Relaxed structures from a DFT study of these cases, among others:
- the reaction Al(NMe2)* + F* + HNMe2(g) → Al(NMe2)2* + HF(g) at a top Al atom (originally bonded to 3 F and 3 O) on fluorinated α-Al2O3(0001), with 10.2 F per nm²
- the reaction Al(NMe2)2* + F* → Al vacancy + AlF(NMe2)2(g) at a top Al atom (originally bonded to 3 F and 3 O) on fluorinated α-Al2O3(0001), with 10.2 F per nm²
- the reaction Al* + 3 F* → Al vacancy + AlF3(g) at a top Al atom (originally bonded to 3 F and 3 O) on fluorinated α-Al2O3(0001), with 10.2 F per nm²
- the reaction Al* + 3 F* + 2 HNMe2(g) → Al vacancy + AlF(NMe2)2(g) + 2 HF(g) at a top Al atom (originally bonded to 3 F and 3 O) on fluorinated α-Al2O3(0001), with 10.2 F per nm²
- gaseous AlF(NMe2)2
- the reaction Al(NMe2)* + F* + Ga(NMe2)3(g) → Al(NMe2)2* + GaF(NMe2)2(g) at a top Al atom (originally bonded to 3 F and 3 O) on fluorinated α-Al2O3(0001), with 10.2 F per nm²
- the reaction Al* + 3 F* + 2 Ga(NMe2)3(g) → Al vacancy + AlF(NMe2)2(g) + 2 GaF(NMe2)2(g) at a top Al atom (originally bonded to 3 F and 3 O) on fluorinated α-Al2O3(0001), with 10.2 F per nm²
- a top Al atom (originally bonded to 3 F and 3 O) carrying 1 NMe2 (the surface has 1 F fewer) on fluorinated α-Al2O3(0001), with 10.2 F per nm²

They can include metastable forms and reference structures, such as a clean host or a free molecule. Learned potentials proposed many of the starting structures, and made any amorphous part.

A slab (Al56C4F26H12N2O70), relaxed in r2SCAN+rVV10 with the first 42 atoms held:
170
Lattice="12.5758 0 0 -6.2879 10.891 0 0 0 30" pbc="T T F"
F 8.126 1.446 6.001
F 3.639 3.002 6.001
F -0.848 4.56 6
F 7.23 6.113 6.001
F 2.74 7.672 6
F -1.755 9.225 6
F 6.331 10.783 6
Al 0.031 0.167 7.603
Al 8.114 1.724 7.604
Al 3.624 3.28 7.603
Al -0.867 4.836 7.604
Al 7.217 6.391 7.604
Al 2.726 7.947 7.604
Al -1.766 9.503 7.603
F 8.436 0.029 8.319
F 3.944 1.584 8.319
F -0.547 3.14 8.318
F 7.538 4.697 8.318
F 3.046 6.253 8.318
F -1.445 7.808 8.318
F 6.639 9.364 8.318
O 11.106 0.622 8.385
O 1.325 1.072 8.357
O 6.614 2.178 8.385
O 9.409 2.628 8.357
O 2.123 3.734 8.385
O 4.918 4.184 8.357
O -2.368 5.29 8.385
O 0.427 5.74 8.357
O 5.716 6.846 8.385
O -4.065 7.295 8.357
O 1.225 8.402 8.385
O 4.02 8.852 8.357
O -3.267 9.957 8.384
O -0.472 10.407 8.357
Al 5.508 1.033 9.221
Al 1.017 2.589 9.221
Al 9.102 4.145 9.221
Al 4.61 5.701 9.221
Al 0.118 7.257 9.221
Al -4.372 8.813 9.221
Al 3.712 10.369 9.221
Al 2.668 0.476 9.544
Al 10.75 2.029 9.536
Al 1.77 5.135 9.544
Al -2.728 6.693 9.539
Al 5.36 8.247 9.537
Al 0.868 9.808 9.538
Al 6.245 3.58 9.551
O 4.297 0.109 10.476
O 6.815 0.519 10.49
O 9.609 0.904 10.465
O -0.205 1.672 10.452
O 2.325 2.085 10.491
O 5.117 2.451 10.486
O 7.876 3.23 10.464
O 10.408 3.648 10.485
O 0.631 4.015 10.469
O 3.387 4.781 10.466
O 5.919 5.193 10.48
O 8.714 5.57 10.479
O -1.109 6.337 10.469
O 1.421 6.755 10.487
O 4.223 7.123 10.466
O 6.993 7.883 10.465
O -3.063 8.303 10.49
O -0.268 8.687 10.475
O 2.495 9.441 10.466
O 5.019 9.859 10.476
O -4.752 10.235 10.46
Al 0.024 0.017 11.27
Al 8.085 1.573 11.286
Al 3.601 3.126 11.344
Al -0.878 4.678 11.291
Al 7.188 6.227 11.3
Al 2.716 7.777 11.295
Al -1.783 9.353 11.29
Al 0.905 2.599 11.83
Al 8.953 4.169 11.814
Al 4.461 5.686 11.824
Al 0 7.253 11.809
Al -4.484 8.802 11.813
Al 3.588 10.353 11.791
Al 5.361 1.051 11.863
O 8.384 0.142 12.645
O 11.174 0.488 12.595
O 1.068 0.95 12.631
O 9.193 2.523 12.612
O -0.624 3.229 12.649
O 2.187 3.618 12.648
O 4.695 4.058 12.629
O 0.199 5.612 12.625
O 5.769 6.728 12.614
O 1.281 8.304 12.631
O 3.798 8.702 12.636
O 6.572 9.457 12.602
O -3.196 9.851 12.621
O 3.843 1.669 12.688
O 6.688 2.046 12.658
O 7.456 4.801 12.691
O -2.327 5.156 12.689
O 2.957 6.362 12.665
O 8.313 7.139 12.658
O -1.498 7.928 12.655
O -0.677 10.288 12.713
Al 10.785 2.065 13.458
Al 5.446 8.327 13.534
Al 0.966 9.896 13.53
Al 2.638 0.553 13.612
Al 6.249 3.655 13.648
Al 1.817 5.207 13.648
Al -2.634 6.814 13.577
Al 8.049 1.599 13.886
Al -0.92 4.669 13.887
Al 7.08 6.238 13.891
Al 2.604 7.791 13.892
Al -1.887 9.348 13.88
Al 6.224 10.828 13.861
Al 3.489 3.09 13.975
F 6.99 0.398 14.707
F 5.069 2.736 14.738
F 0.588 4.287 14.743
O 1.48 6.701 14.748
O 6.79 7.775 14.715
O -3.005 8.234 14.729
O 5.067 9.704 14.668
F -2.261 10.819 14.741
O 9.598 1.179 14.799
O 2.375 1.971 14.782
O 7.662 3.091 14.778
O -1.996 3.467 14.787
O 3.185 4.659 14.782
O 5.992 5.137 14.773
O -1.329 6.187 14.772
F 4.149 7.242 14.82
F -0.339 8.835 14.84
O 2.29 9.335 14.778
O -0.479 1.392 14.883
F 8.65 5.655 14.946
O -4.85 10.514 14.85
Al 3.608 10.355 15.321
Al 8.988 3.971 15.41
Al -4.542 8.812 15.435
Al 4.473 5.554 15.512
Al -0.032 7.116 15.492
Al 1.113 1.447 15.868
Al 10.78 1.982 16.189
N 10.357 0.179 17.03
F -0.258 2.447 16.957
N 9.527 3.4 17.107
H -1.331 4.682 17.108
F 4.464 5.822 17.134
F -0.061 7.285 17.126
F -4.584 8.706 17.083
H 6.085 10.369 17.168
H 8.266 0.476 17.341
F 1.712 0.903 17.31
H 7.656 2.494 17.558
C -2.149 4.398 17.767
C 5.179 10.417 17.766
C 9.134 0.075 17.868
C 8.392 3.145 18.025
H -2.71 5.297 18.034
H 4.912 9.391 18.034
H 2.641 9.917 18.103
H 7.898 4.09 18.274
H 11.701 0.079 18.678
H -1.716 3.973 18.674
H 9.252 0.609 18.812
H 8.734 2.697 18.959

A slab (Al56C4F26H12N2O70), relaxed in r2SCAN+rVV10 with the first 42 atoms held:
170
Lattice="12.5758 0 0 -6.2879 10.891 0 0 0 30" pbc="T T F"
F 8.126 1.446 6.001
F 3.639 3.002 6.001
F -0.848 4.56 6
F 7.23 6.113 6.001
F 2.74 7.672 6
F -1.755 9.225 6
F 6.331 10.783 6
Al 0.031 0.167 7.603
Al 8.114 1.724 7.604
Al 3.624 3.28 7.603
Al -0.867 4.836 7.604
Al 7.217 6.391 7.604
Al 2.726 7.947 7.604
Al -1.766 9.503 7.603
F 8.436 0.029 8.319
F 3.944 1.584 8.319
F -0.547 3.14 8.318
F 7.538 4.697 8.318
F 3.046 6.253 8.318
F -1.445 7.808 8.318
F 6.639 9.364 8.318
O 11.106 0.622 8.385
O 1.325 1.072 8.357
O 6.614 2.178 8.385
O 9.409 2.628 8.357
O 2.123 3.734 8.385
O 4.918 4.184 8.357
O -2.368 5.29 8.385
O 0.427 5.74 8.357
O 5.716 6.846 8.385
O -4.065 7.295 8.357
O 1.225 8.402 8.385
O 4.02 8.852 8.357
O -3.267 9.957 8.384
O -0.472 10.407 8.357
Al 5.508 1.033 9.221
Al 1.017 2.589 9.221
Al 9.102 4.145 9.221
Al 4.61 5.701 9.221
Al 0.118 7.257 9.221
Al -4.372 8.813 9.221
Al 3.712 10.369 9.221
Al 2.667 0.476 9.545
Al 10.751 2.03 9.535
Al 1.77 5.135 9.544
Al -2.729 6.692 9.54
Al 5.36 8.246 9.539
Al 0.868 9.808 9.538
Al 6.245 3.58 9.55
O 4.296 0.106 10.476
O 6.816 0.517 10.487
O 9.609 0.903 10.462
O -0.205 1.672 10.453
O 2.324 2.084 10.489
O 5.117 2.451 10.481
O 7.876 3.231 10.462
O 10.409 3.65 10.482
O 0.631 4.015 10.467
O 3.387 4.783 10.464
O 5.919 5.194 10.48
O 8.713 5.571 10.481
O -1.11 6.339 10.468
O 1.422 6.758 10.487
O 4.224 7.124 10.468
O 6.993 7.881 10.471
O -3.064 8.302 10.493
O -0.268 8.687 10.477
O 2.496 9.438 10.467
O 5.02 9.856 10.477
O -4.754 10.233 10.461
Al 0.024 0.016 11.274
Al 8.085 1.575 11.278
Al 3.601 3.126 11.341
Al -0.877 4.679 11.286
Al 7.186 6.224 11.308
Al 2.718 7.776 11.299
Al -1.785 9.353 11.292
Al 0.902 2.599 11.832
Al 8.953 4.171 11.817
Al 4.465 5.688 11.825
Al -0.001 7.257 11.809
Al -4.489 8.799 11.818
Al 3.59 10.351 11.788
Al 5.362 1.05 11.857
O 8.384 0.139 12.637
O 11.178 0.482 12.587
O 1.072 0.943 12.626
O 6.691 2.042 12.643
O 9.201 2.528 12.611
O -0.632 3.237 12.644
O 2.187 3.618 12.64
O 4.694 4.058 12.625
O 0.197 5.618 12.617
O 5.77 6.729 12.621
O 1.282 8.306 12.638
O 3.8 8.706 12.648
O 6.574 9.458 12.619
O -3.201 9.849 12.625
O 3.846 1.669 12.675
O 7.454 4.801 12.691
O -2.331 5.158 12.694
O 2.959 6.367 12.665
O 8.314 7.135 12.67
O -1.5 7.93 12.659
O -0.68 10.287 12.712
Al 10.797 2.059 13.459
Al 0.962 9.899 13.526
Al 2.646 0.558 13.592
Al 6.243 3.649 13.643
Al 1.818 5.211 13.636
Al -2.634 6.814 13.581
Al 5.45 8.329 13.551
Al 8.053 1.597 13.868
Al -0.926 4.68 13.88
Al 7.081 6.226 13.904
Al 2.607 7.795 13.9
Al -1.892 9.345 13.886
Al 6.223 10.847 13.871
Al 3.479 3.083 13.977
F 6.994 0.398 14.698
F 5.063 2.729 14.73
F 0.592 4.293 14.707
O 1.482 6.705 14.749
O 6.788 7.766 14.726
O -3.012 8.23 14.738
O 5.064 9.716 14.691
F -2.266 10.817 14.734
O 9.612 1.191 14.765
O -0.463 1.43 14.849
O 2.374 1.953 14.764
O 7.645 3.077 14.757
O -1.969 3.495 14.837
O 3.177 4.655 14.778
O 5.984 5.128 14.773
O -1.326 6.196 14.768
F 4.148 7.24 14.83
O 2.292 9.345 14.789
F -0.341 8.835 14.851
O -4.866 10.507 14.884
F 8.645 5.596 14.997
Al 3.598 10.391 15.291
Al 8.973 3.895 15.447
Al 4.467 5.543 15.514
Al -0.032 7.117 15.493
Al -4.546 8.796 15.461
Al 1.268 1.277 15.954
Al 10.935 2.027 16.165
F 10.394 0.257 16.82
H 0.544 4.155 16.851
H 7.948 1.594 17.082
N 9.451 3.093 17.09
F 4.446 5.766 17.142
F -0.07 7.22 17.133
F -4.606 8.682 17.105
F 2.251 0.734 17.198
N -0.036 2.135 17.258
H -1.853 4.751 17.54
C 0.587 3.428 17.657
C 8.399 2.304 17.774
H 1.637 3.263 17.918
C 9.982 4.115 18.032
H 7.609 2.958 18.15
H 12.247 0.269 18.268
H 9.174 4.753 18.4
C -0.11 1.309 18.498
H 0.095 3.846 18.537
H 8.827 1.755 18.616
H 10.455 3.641 18.894
H 0.85 1.336 19.011
H -0.885 1.695 19.17
